Relaxed surfaces of CsCu6O8 (Pmmm)

Miller indices refer to the conventional cell with roughly a = 5.6 Å, b = 5.1 Å, c = 7.5 Å. A slab's termination, or an adsorbate's site, needn't be the most stable one. Unless it was free, the lattice is the bulk crystal's, which may come from another functional.

A (001) slab (4 Cs, 24 Cu and 32 O atoms), relaxed in r2SCAN:
60
Lattice="7.534 0 0 0.5864 7.5112 0 0 0 31.9686" pbc="T T F"
Cs 0.026 0.024 8.492
Cu 3.782 0.014 10.733
O 5.634 0.067 10.686
O 3.941 1.857 10.706
O 7.641 1.926 10.706
O 5.992 3.749 10.718
Cu 0.308 3.769 10.733
O 2.158 3.785 10.706
O 0.506 5.612 10.686
O 4.204 5.682 10.718
O 2.515 7.468 10.706
Cu 5.783 1.918 10.761
Cu 2.362 5.616 10.761
Cu 1.032 0.955 12.103
Cu 3.052 2.823 12.088
Cu 5.098 4.716 12.101
Cu 7.116 6.583 12.086
Cu 5.813 1.894 13.42
Cu 2.341 5.648 13.42
Cu 3.78 0.013 13.464
O 5.633 0.053 13.473
O 3.964 1.859 13.48
O 7.661 1.924 13.493
O 5.989 3.734 13.492
Cu 0.307 3.768 13.464
O 2.162 3.807 13.48
O 0.491 5.612 13.473
O 4.189 5.68 13.492
O 2.515 7.488 13.493
Cs 4.053 3.749 15.986
Cs 8.113 7.504 15.982
O 5.593 0.01 18.476
O 3.92 1.82 18.475
Cu 5.769 1.85 18.548
O 7.618 1.885 18.489
O 5.948 3.691 18.495
Cu 7.801 3.731 18.505
O 2.119 3.767 18.475
O 0.446 5.575 18.476
Cu 2.293 5.607 18.548
O 4.143 5.643 18.495
O 2.472 7.448 18.489
Cu 4.327 7.487 18.505
Cu 0.996 0.921 19.88
Cu 3.016 2.789 19.866
Cu 5.052 4.673 19.883
Cu 7.07 6.54 19.867
Cu 5.799 1.826 21.207
Cu 7.8 3.731 21.235
Cu 2.272 5.64 21.207
Cu 4.326 7.486 21.235
O 3.941 1.819 21.263
O 7.641 1.888 21.262
O 5.948 3.677 21.283
O 2.12 3.787 21.263
O 4.129 5.643 21.283
O 7.964 5.574 21.25
O 2.477 7.471 21.262
O 6.177 7.506 21.25
Cs 4.022 3.72 23.477

A (101) slab (3 Cs, 18 Cu and 24 O atoms), relaxed in r2SCAN:
45
Lattice="5.1159 0 0 0 9.5671 0 0 0 29.2593" pbc="T T F"
O 1.333 8.04 8.251
O 3.782 8.04 8.251
Cu 2.558 6.756 8.647
Cu 0 7.049 9.077
Cu 2.558 9.083 9.308
O 1.327 5.9 9.698
O 3.789 5.9 9.698
Cs 0 3.174 10.176
O 1.32 0.347 10.455
O 3.796 0.347 10.455
Cu 2.558 6.657 11.028
Cu 0 8.756 11.275
Cu 2.558 1.076 11.602
O 1.322 7.619 12.096
O 3.794 7.619 12.096
O 1.328 1.933 12.676
O 3.788 1.933 12.676
Cu 2.558 8.476 13.143
Cu 0 0.8 13.489
Cu 2.558 2.714 13.835
O 1.329 9.232 14.292
O 3.787 9.232 14.292
Cs 0 6.381 14.627
O 1.329 3.532 14.963
O 3.787 3.532 14.963
Cu 2.558 0.483 15.42
Cu 0 2.398 15.766
Cu 2.558 4.289 16.112
O 1.328 1.264 16.578
O 3.788 1.264 16.578
O 1.322 5.146 17.158
O 3.793 5.146 17.158
Cu 2.558 2.122 17.653
Cu 0 4.01 17.98
Cu 2.558 6.107 18.226
O 1.321 2.852 18.8
O 3.795 2.852 18.8
Cs 0 0.02 19.076
O 1.326 6.865 19.555
O 3.79 6.865 19.555
Cu 2.558 3.683 19.945
Cu 0 5.716 20.177
Cu 2.558 6.009 20.608
O 1.333 4.724 21.003
O 3.783 4.724 21.003

A (201) slab (4 Cs, 24 Cu and 32 O atoms), relaxed in r2SCAN:
60
Lattice="5.1159 0 0 0 16.5521 0 0 0 25.9012" pbc="T T F"
Cu 2.558 15.913 8.373
O 1.285 0.801 8.579
O 3.831 0.801 8.579
O 1.336 8.715 8.601
O 3.78 8.715 8.601
Cu 2.558 7.369 8.669
Cs 0 3.582 9.115
Cu 0 16.152 9.095
Cu 0 7.55 9.162
O 1.289 14.881 9.396
O 3.827 14.881 9.396
O 1.328 6.279 9.473
O 3.787 6.279 9.473
Cu 2.558 1.287 9.901
Cu 2.558 9.44 9.883
Cu 2.558 15.255 10.748
Cu 2.558 6.657 10.954
O 1.328 1.768 11.226
O 3.788 1.768 11.226
O 1.325 9.932 11.194
O 3.79 9.932 11.194
Cs 0 12.776 11.321
Cu 0 0.438 11.682
Cu 0 8.61 11.711
O 1.326 15.647 12.091
O 3.79 15.647 12.091
O 1.323 7.312 12.232
O 3.793 7.312 12.232
Cu 2.558 2.235 12.517
Cu 2.558 10.443 12.463
Cu 2.558 7.947 13.421
Cu 2.558 16.152 13.362
O 1.322 11.078 13.652
O 3.794 11.078 13.652
O 1.326 2.74 13.788
O 3.79 2.74 13.788
Cu 0 1.397 14.197
Cu 0 9.778 14.173
Cs 0 5.611 14.557
O 1.328 0.067 14.653
O 3.788 0.067 14.653
O 1.325 8.457 14.689
O 3.791 8.457 14.689
Cu 2.558 11.731 14.929
Cu 2.558 3.133 15.131
Cu 2.558 0.549 15.978
Cu 2.558 8.95 16.001
O 1.328 12.111 16.412
O 3.788 12.111 16.412
O 1.289 3.507 16.483
O 3.827 3.507 16.483
Cu 0 10.841 16.724
Cu 0 2.235 16.783
Cs 0 14.807 16.766
Cu 2.558 11.022 17.216
O 1.285 1.035 17.301
O 3.831 1.035 17.301
O 1.336 9.676 17.285
O 3.78 9.676 17.285
Cu 2.558 2.475 17.506

A (100) slab (2 Cs, 12 Cu and 16 O atoms), relaxed in r2SCAN:
30
Lattice="5.1159 0 0 0 7.7943 0 0 0 27.4476" pbc="T T F"
Cu 2.558 0.034 8.923
O 1.301 1.343 9.58
O 3.815 1.343 9.58
O 1.3 6.517 9.57
O 3.816 6.517 9.57
Cu 0 0.032 9.696
Cs 0 3.928 10.735
Cu 2.558 1.407 10.968
Cu 2.558 6.443 10.959
Cu 0 0.023 12.374
O 1.329 1.438 12.358
O 3.787 1.438 12.358
O 1.329 6.403 12.351
O 3.787 6.403 12.351
Cu 2.558 1.398 13.724
Cu 2.558 6.404 13.717
O 1.329 1.399 15.091
O 3.787 1.399 15.091
O 1.329 6.365 15.083
O 3.787 6.365 15.083
Cu 0 7.78 15.066
Cu 2.558 1.36 16.483
Cu 2.558 6.397 16.474
Cs 0 3.875 16.705
Cu 0 7.771 17.747
O 1.3 1.286 17.872
O 3.816 1.286 17.872
O 1.301 6.46 17.863
O 3.815 6.46 17.863
Cu 2.558 7.768 18.519

A (110) slab (3 Cs, 18 Cu and 24 O atoms), relaxed in r2SCAN:
45
Lattice="7.534 0 0 -0.0125 7.7943 0 0 0 27.7082" pbc="T T F"
O 0.132 0.248 7.971
Cu 1.836 0.242 8.447
O 3.64 7.765 8.662
Cu 6.434 0.165 9.213
Cs 0.276 4.004 9.863
O 1.892 1.396 10.026
Cu 3.756 1.369 10.115
O 5.573 6.545 10.145
O 5.636 1.591 10.165
O 1.935 6.529 10.234
Cu 3.724 6.697 10.176
Cu 1.032 0.099 11.087
O 4.002 1.415 12.047
Cu 5.821 1.42 11.983
O 0.141 1.493 12.017
O 3.957 6.325 11.991
O 0.085 6.517 12.017
Cu 5.778 6.49 11.979
Cu 3.06 7.779 12.95
O 6.017 1.384 13.815
O 5.967 6.376 13.81
Cu 0.316 1.362 13.86
O 2.156 1.4 13.907
Cs 4.064 3.888 13.859
Cu 0.274 6.414 13.857
O 2.108 6.392 13.902
Cu 5.051 7.792 14.769
O 0.504 1.261 15.7
Cu 2.344 1.287 15.738
O 4.165 1.453 15.727
O 0.449 6.284 15.7
Cu 2.302 6.357 15.734
O 4.121 6.361 15.67
Cu 7.091 7.677 16.631
Cu 4.398 1.081 17.543
O 6.187 1.247 17.483
O 2.55 1.235 17.574
O 2.487 6.189 17.552
Cu 4.367 6.41 17.602
O 6.231 6.38 17.692
Cs 0.31 3.77 17.849
Cu 1.688 7.615 18.504
O 4.482 0.011 19.056
Cu 6.287 7.537 19.27
O 0.457 7.534 19.747
